Relaxed surfaces of ScAlF6 (Fm-3m)

Miller indices refer to the conventional cell with roughly a = 7.7 Å. A slab's termination, or an adsorbate's site, needn't be the most stable one. Unless it was free, the lattice is the bulk crystal's, which may come from another functional.

A (100) slab (3 Al, 18 F and 3 Sc atoms), relaxed in r2SCAN:
24
Lattice="5.3924 0 0 0 5.3924 0 0 0 26.5472" pbc="T T F"
F 0 0 7.441
Sc 0 0 9.26
F 1.466 1.466 9.315
F 3.927 1.466 9.315
F 1.466 3.927 9.315
F 3.927 3.927 9.315
Al 2.696 2.696 9.569
F 2.696 2.696 11.289
F 0 0 11.443
Al 0 0 13.274
F 1.28 1.28 13.274
F 4.113 1.28 13.274
Sc 2.696 2.696 13.274
F 1.28 4.113 13.274
F 4.113 4.113 13.274
F 0 0 15.104
F 2.696 2.696 15.258
Al 2.696 2.696 16.978
F 1.466 1.466 17.232
F 3.927 1.466 17.232
F 1.466 3.927 17.232
F 3.927 3.927 17.232
Sc 0 0 17.287
F 0 0 19.106
